Relaxed structures from a DFT study of the ligand transfer O* + Hacac → O-H* + acac*, which hands acac to a top Sn atom (originally bonded to 5 O) on bare rutile SnO2(110)

They can include metastable forms and reference structures, such as a clean host or a free molecule. Learned potentials proposed many of the starting structures, and made any amorphous part.

A slab (C5H8O98Sn48), relaxed in r2SCAN+rVV10 with the first 72 atoms held:
159
Lattice="11.7086 0 0 4.0184 10.9974 0 0 0 30" pbc="T T F"
O 7.163 0.916 6
O 9.784 2.749 6
O 12.405 4.582 6
O 3.318 6.415 6
O 5.939 8.248 6
O 8.56 10.081 6
Sn 5.852 0 7.164
Sn 8.473 1.833 7.164
Sn 11.095 3.666 7.164
Sn 13.716 5.498 7.164
Sn 4.628 7.331 7.164
Sn 7.25 9.164 7.164
O 9.682 0.104 7.285
O 4.644 1.728 7.286
O 12.303 1.937 7.285
O 7.265 3.561 7.286
O 3.216 3.77 7.285
O 9.886 5.394 7.286
O 5.837 5.603 7.285
O 12.507 7.226 7.286
O 8.458 7.436 7.285
O 3.42 9.059 7.286
O 11.079 9.269 7.285
O 6.041 10.892 7.286
Sn 11.706 0 7.57
Sn 2.619 1.833 7.57
Sn 5.24 3.666 7.57
Sn 7.861 5.498 7.57
Sn 10.482 7.331 7.57
Sn 13.104 9.164 7.57
O 7.163 0.916 8.616
O 9.784 2.749 8.616
O 12.405 4.582 8.616
O 3.318 6.415 8.616
O 5.939 8.248 8.616
O 8.56 10.08 8.616
O 11.706 0 9.556
O 2.619 1.833 9.556
O 5.24 3.666 9.556
O 7.861 5.499 9.556
O 10.482 7.332 9.556
O 13.103 9.165 9.556
Sn 7.163 0.916 10.634
Sn 9.784 2.749 10.634
Sn 12.405 4.582 10.634
Sn 3.317 6.415 10.634
Sn 5.939 8.248 10.634
Sn 8.56 10.081 10.634
O 9.226 0.756 10.745
O 5.099 1.077 10.744
O 11.847 2.589 10.745
O 7.72 2.91 10.744
O 2.76 4.421 10.745
O 10.341 4.743 10.744
O 5.381 6.254 10.745
O 12.962 6.576 10.744
O 8.002 8.087 10.745
O 3.875 8.409 10.744
O 10.623 9.92 10.745
O 6.496 10.242 10.744
Sn 1.308 0.916 10.898
Sn 3.929 2.749 10.898
Sn 6.551 4.582 10.898
Sn 9.172 6.415 10.898
Sn 11.793 8.248 10.898
Sn 14.414 10.081 10.898
O 11.706 0 12.166
O 2.619 1.833 12.166
O 5.24 3.666 12.166
O 7.861 5.498 12.166
O 10.482 7.331 12.166
O 13.104 9.164 12.166
O 7.167 0.923 12.716
O 9.796 2.764 12.73
O 12.394 4.58 12.736
O 3.303 6.409 12.719
O 5.939 8.249 12.715
O 8.559 10.081 12.716
Sn 5.853 0.003 13.975
Sn 8.482 1.839 13.985
Sn 11.099 3.671 14.046
Sn 13.703 5.491 14.01
Sn 4.623 7.33 13.969
Sn 7.247 9.166 13.982
O 9.643 0.158 14.136
O 4.684 1.672 14.136
O 7.301 3.508 14.146
O 3.179 3.824 14.143
O 5.794 5.66 14.13
O 8.416 7.495 14.132
O 3.458 9.003 14.136
O 11.04 9.33 14.132
O 6.08 10.835 14.139
Sn 11.705 -0.001 14.249
O 12.266 1.989 14.156
Sn 5.238 3.666 14.246
O 9.92 5.346 14.162
Sn 7.857 5.501 14.239
O 12.542 7.176 14.153
Sn 10.481 7.337 14.241
Sn 13.104 9.167 14.245
Sn 2.619 1.834 14.251
O 7.157 0.912 15.318
O 9.767 2.73 15.346
O 3.331 6.422 15.316
O 5.938 8.245 15.323
O 8.562 10.08 15.325
O 12.423 4.587 15.379
O 2.647 1.809 16.268
O 5.239 3.667 16.267
O 7.819 5.533 16.256
O 10.455 7.386 16.259
O 13.099 9.181 16.266
O 4.024 10.965 16.266
Sn 7.156 0.911 17.295
Sn 3.325 6.42 17.292
Sn 5.94 8.252 17.303
Sn 8.555 10.083 17.304
Sn 9.774 2.744 17.352
Sn 12.409 4.59 17.419
O 10.351 4.702 17.44
O 11.807 2.626 17.51
O 9.167 0.793 17.591
O 5.135 1.02 17.61
O 7.738 2.846 17.594
O 2.754 4.492 17.579
O 5.349 6.317 17.618
O 13.022 6.551 17.557
O 7.966 8.142 17.623
O 3.918 8.356 17.61
O 10.576 9.971 17.623
O 6.534 10.186 17.609
Sn 1.301 0.926 17.692
Sn 3.927 2.759 17.721
Sn 6.546 4.582 17.687
Sn 9.175 6.404 17.667
Sn 11.797 8.25 17.682
Sn 14.41 10.085 17.72
O 11.699 0.02 18.883
O 2.601 1.848 18.881
O 5.266 3.654 18.893
O 7.89 5.466 18.868
O 10.518 7.269 18.866
O 13.103 9.142 18.89
H 11.11 3.235 19.592
O 12.166 4.459 19.597
O 10.153 2.935 19.723
H 7.618 3.168 20.242
H 12.96 6.877 20.196
C 11.606 5.247 20.448
C 9.605 3.833 20.568
C 10.325 4.931 20.96
C 12.379 6.393 20.98
C 8.27 3.461 21.067
H 11.735 7.127 21.457
H 7.808 4.287 21.598
H 8.372 2.597 21.733
H 9.867 5.613 21.66
H 13.083 5.993 21.72

A slab (C5H8O98Sn48), relaxed in r2SCAN+rVV10 with the first 72 atoms held:
159
Lattice="11.7086 0 0 4.0184 10.9974 0 0 0 30" pbc="T T F"
O 7.163 0.916 6
O 9.784 2.749 6
O 12.405 4.582 6
O 3.318 6.415 6
O 5.939 8.248 6
O 8.56 10.081 6
Sn 5.852 0 7.164
Sn 8.473 1.833 7.164
Sn 11.095 3.666 7.164
Sn 13.716 5.498 7.164
Sn 4.628 7.331 7.164
Sn 7.25 9.164 7.164
O 9.682 0.104 7.285
O 4.644 1.728 7.286
O 12.303 1.937 7.285
O 7.265 3.561 7.286
O 3.216 3.77 7.285
O 9.886 5.394 7.286
O 5.837 5.603 7.285
O 12.507 7.226 7.286
O 8.458 7.436 7.285
O 3.42 9.059 7.286
O 11.079 9.269 7.285
O 6.041 10.892 7.286
Sn 11.706 0 7.57
Sn 2.619 1.833 7.57
Sn 5.24 3.666 7.57
Sn 7.861 5.498 7.57
Sn 10.482 7.331 7.57
Sn 13.104 9.164 7.57
O 7.163 0.916 8.616
O 9.784 2.749 8.616
O 12.405 4.582 8.616
O 3.318 6.415 8.616
O 5.939 8.248 8.616
O 8.56 10.08 8.616
O 11.706 0 9.556
O 2.619 1.833 9.556
O 5.24 3.666 9.556
O 7.861 5.499 9.556
O 10.482 7.332 9.556
O 13.103 9.165 9.556
Sn 7.163 0.916 10.634
Sn 9.784 2.749 10.634
Sn 12.405 4.582 10.634
Sn 3.317 6.415 10.634
Sn 5.939 8.248 10.634
Sn 8.56 10.081 10.634
O 9.226 0.756 10.745
O 5.099 1.077 10.744
O 11.847 2.589 10.745
O 7.72 2.91 10.744
O 2.76 4.421 10.745
O 10.341 4.743 10.744
O 5.381 6.254 10.745
O 12.962 6.576 10.744
O 8.002 8.087 10.745
O 3.875 8.409 10.744
O 10.623 9.92 10.745
O 6.496 10.242 10.744
Sn 1.308 0.916 10.898
Sn 3.929 2.749 10.898
Sn 6.551 4.582 10.898
Sn 9.172 6.415 10.898
Sn 11.793 8.248 10.898
Sn 14.414 10.081 10.898
O 11.706 0 12.166
O 2.619 1.833 12.166
O 5.24 3.666 12.166
O 7.861 5.498 12.166
O 10.482 7.331 12.166
O 13.104 9.164 12.166
O 7.162 0.916 12.714
O 9.795 2.761 12.719
O 12.411 4.591 12.736
O 3.3 6.408 12.73
O 5.931 8.246 12.716
O 8.56 10.082 12.716
Sn 5.851 0.002 13.982
Sn 8.477 1.837 13.969
Sn 11.106 3.675 14.01
Sn 13.71 5.496 14.045
Sn 4.619 7.325 13.985
Sn 7.246 9.164 13.976
O 9.644 0.164 14.13
O 4.684 1.671 14.137
O 12.265 1.99 14.144
O 7.305 3.505 14.135
O 5.799 5.658 14.136
O 8.414 7.493 14.132
O 3.457 9.007 14.145
O 11.038 9.329 14.132
O 6.079 10.835 14.135
Sn 11.707 0.001 14.246
Sn 5.241 3.666 14.249
O 3.179 3.822 14.157
O 9.921 5.343 14.152
Sn 7.859 5.499 14.245
O 12.541 7.178 14.162
Sn 10.478 7.335 14.241
Sn 13.103 9.169 14.24
Sn 2.618 1.832 14.25
O 7.166 0.915 15.323
O 9.772 2.739 15.316
O 3.341 6.425 15.346
O 5.944 8.252 15.319
O 8.56 10.078 15.325
O 12.395 4.567 15.379
O 2.632 1.798 16.267
O 5.267 3.647 16.266
O 7.847 5.508 16.265
O 10.441 7.375 16.258
O 13.086 9.214 16.257
O 15.725 10.996 16.267
Sn 7.158 0.916 17.302
Sn 9.777 2.743 17.291
Sn 5.946 8.251 17.296
Sn 8.559 10.086 17.304
Sn 12.397 4.579 17.418
Sn 3.326 6.422 17.352
O 12.998 6.551 17.442
O 2.74 4.472 17.509
O 9.179 0.806 17.616
O 5.138 1.021 17.61
O 11.784 2.617 17.573
O 7.755 2.851 17.609
O 10.344 4.678 17.557
O 5.366 6.322 17.591
O 7.972 8.148 17.622
O 3.929 8.369 17.598
O 10.585 9.972 17.622
O 6.538 10.187 17.612
Sn 1.301 0.921 17.721
Sn 3.924 2.758 17.692
Sn 6.549 4.586 17.72
Sn 9.169 6.411 17.681
Sn 11.802 8.24 17.667
Sn 14.416 10.085 17.689
O 2.609 1.857 18.881
O 5.225 3.677 18.883
O 7.883 5.491 18.89
O 10.528 7.277 18.866
O 13.124 9.125 18.87
O 4.018 10.97 18.893
O 12.605 4.755 19.594
H 2.408 5.332 19.594
O 3.014 6.13 19.729
H 10.052 4.861 20.179
H 3.674 8.576 20.255
C 12.054 5.546 20.448
C 14.062 6.949 20.572
C 10.712 5.204 20.975
C 12.784 6.644 20.963
C 3.153 8.079 21.074
H 10.25 6.045 21.485
H 14.234 8.806 21.581
H 10.841 4.375 21.68
H 12.297 7.305 21.663
H 3.911 7.694 21.765
